Tetragonal AuHg2GaS4 from first principles

This crystal was built from AgHg2GaS4 (I-42m; itself a constructed crystal) by replacing Ag by Au.

How was it computed?
We optimised the atoms and lattice with plane-wave r2SCAN in our DFT code, keeping the symmetry. For comparison we relaxed it with the hybrid HSE06 (our DFT code) and PBEsol (our DFT code).

Computing times, on virtual CPUs of a shared AMD EPYC server
Method | k-points | One run
r2SCAN (our DFT code) | 6×6×6 | 85 s on 1 CPU
r2SCAN (VASP) | 6×6×6 | not given
PBEsol (our DFT code) | 6×6×6 | 36 s on 1 CPU
MS1 (VASP) | 6×6×6 | not given
r2SCAN+D3(BJ)+SOC (our DFT code) | 6×6×6 | 2.1 min on 8 CPUs
r2SCAN0+SOC (our DFT code) | 3×3×3 | 3.1 min on 6 CPUs
HSE06 (our DFT code) | 3×3×3 | 75 s on 1 CPU
One run is the wall time to compute the 8-atom cell from scratch, at fixed geometry with those k-points, plus any analysis of its bands, orbitals and charges, which differs between methods. Semilocal runs correct the energies, forces and stresses of r2SCAN0+SOC (our DFT code) and HSE06 (our DFT code) for a coarse k-mesh, and a single run's time leaves them out.

Spin-orbit coupling is left out of the properties listed below, though the crystal holds Hg. The formation energy's elemental references include the S8 molecule. The HSE06 k-mesh is coarse, which can put its gap about 0.1 eV off.

What does the calculation predict?
Property | Method and value
Band gap (eV) | r2SCAN gives 0.00, HSE06 gives 0.56, PBEsol gives 0.00
Formation energy (eV/atom) | r2SCAN gives −0.346, HSE06 gives −0.351, PBEsol gives −0.290
Volume per atom (Å³) | r2SCAN gives 23.53, HSE06 gives 23.53, PBEsol gives 22.98
Harmonic-mean electron mass (m_e) | HSE06 gives 0.078
Harmonic-mean hole mass (m_e) | HSE06 gives 0.24
Highest TO phonon at Γ (cm⁻¹) | r2SCAN gives 324, PBEsol gives 319

It has no band gap in r2SCAN. Local-orbital BLYP in the program SIESTA disagrees on the volume per atom, giving 26.37 Å³.

What is known of its stability?
At 0 K, r2SCAN finds it unstable, with imaginary vibration at the zone centre (down to 31i cm⁻¹).

Where are the atoms?
data_AuHg2GaS4
_symmetry_space_group_name_H-M 'I-42m'
_symmetry_Int_Tables_number 121
_cell_length_a 5.766
_cell_length_b 5.766
_cell_length_c 11.323
_cell_angle_alpha 90
_cell_angle_beta 90
_cell_angle_gamma 90
loop_
_atom_site_label
_atom_site_fract_x
_atom_site_fract_y
_atom_site_fract_z
S1 0.2661 0.2661 0.1131
Ga1 0 0 0.5
Au1 0 0 0
Hg1 0 0.5 0.25